Relaxed structures from a DFT study of the reaction Ru(PhEt)(chd)* → Ru(PhEt)* + chd* on Ru(0001) precovered with 5.0 H per nm²

They can include metastable forms and reference structures, such as a clean host or a free molecule. Learned potentials proposed many of the starting structures, and made any amorphous part.

A slab (H8Ru100), relaxed in rev-vdW-DF2 with the first 50 atoms held:
108
Lattice="13.5531 0 0 -6.7765 11.7373 0 0 0 27.5" pbc="T T F"
Ru 0 1.565 6
Ru 2.711 1.565 6
Ru 5.421 1.565 6
Ru 8.132 1.565 6
Ru 10.842 1.565 6
Ru -1.355 3.912 6
Ru 1.355 3.912 6
Ru 4.066 3.912 6
Ru 6.777 3.912 6
Ru 9.487 3.912 6
Ru -2.711 6.26 6
Ru 0 6.26 6
Ru 2.711 6.26 6
Ru 5.421 6.26 6
Ru 8.132 6.26 6
Ru -4.066 8.607 6
Ru -1.355 8.607 6
Ru 1.355 8.607 6
Ru 4.066 8.607 6
Ru 6.776 8.607 6
Ru -5.421 10.955 6
Ru -2.711 10.955 6
Ru 0 10.955 6
Ru 2.711 10.955 6
Ru 5.421 10.955 6
Ru 1.355 0.782 8.138
Ru 4.066 0.782 8.138
Ru 6.777 0.782 8.138
Ru 9.487 0.782 8.138
Ru 12.198 0.782 8.138
Ru 0 3.13 8.138
Ru 2.711 3.13 8.138
Ru 5.421 3.13 8.138
Ru 8.132 3.13 8.138
Ru 10.843 3.13 8.138
Ru -1.355 5.477 8.138
Ru 1.355 5.477 8.138
Ru 4.066 5.477 8.138
Ru 6.777 5.477 8.138
Ru 9.487 5.477 8.138
Ru -2.711 7.825 8.138
Ru 0 7.825 8.138
Ru 2.711 7.825 8.138
Ru 5.421 7.825 8.138
Ru 8.132 7.825 8.138
Ru -4.066 10.172 8.138
Ru -1.355 10.172 8.138
Ru 1.355 10.172 8.138
Ru 4.066 10.172 8.138
Ru 6.777 10.172 8.138
Ru -0.005 1.566 10.268
Ru 2.711 1.568 10.282
Ru 5.425 1.563 10.271
Ru 8.131 1.567 10.273
Ru 10.844 1.567 10.27
Ru -1.355 3.912 10.275
Ru 1.353 3.915 10.265
Ru 4.062 3.91 10.271
Ru 6.78 3.915 10.272
Ru 9.495 3.91 10.255
Ru -2.71 6.259 10.28
Ru 0.001 6.254 10.265
Ru 2.709 6.265 10.271
Ru 5.425 6.257 10.276
Ru 8.136 6.261 10.269
Ru -4.067 8.599 10.269
Ru -1.352 8.61 10.269
Ru 1.349 8.61 10.267
Ru 4.067 8.608 10.27
Ru 6.778 8.612 10.257
Ru -5.421 10.953 10.276
Ru -2.716 10.955 10.264
Ru -0.001 10.95 10.266
Ru 2.717 10.956 10.263
Ru 5.422 10.954 10.268
Ru 12.209 0.787 12.332
Ru 0.003 3.131 12.332
Ru 8.165 3.127 12.349
Ru 10.848 3.122 12.332
Ru -1.344 5.471 12.337
Ru 1.35 5.468 12.332
Ru 0.002 7.806 12.349
Ru 2.704 7.817 12.347
Ru 5.439 7.847 12.347
Ru -4.069 10.163 12.349
Ru -1.357 10.181 12.347
Ru 6.763 10.169 12.33
Ru 1.328 0.778 12.353
Ru 4.063 0.764 12.377
Ru 6.785 0.772 12.35
Ru 9.495 0.796 12.36
Ru 2.675 3.149 12.355
Ru 5.426 3.132 12.403
Ru 4.055 5.488 12.374
Ru 6.797 5.488 12.354
Ru 9.486 5.458 12.352
Ru -2.7 7.825 12.353
Ru 8.11 7.83 12.351
Ru 1.358 10.173 12.374
Ru 4.089 10.168 12.36
H 4.062 2.349 13.413
H 6.8 2.336 13.422
H 5.422 4.694 13.426
H -4.065 7.04 13.412
H 4.045 7.06 13.427
H -0.003 9.381 13.429
H 2.733 10.958 13.428
H -4.069 11.709 13.43
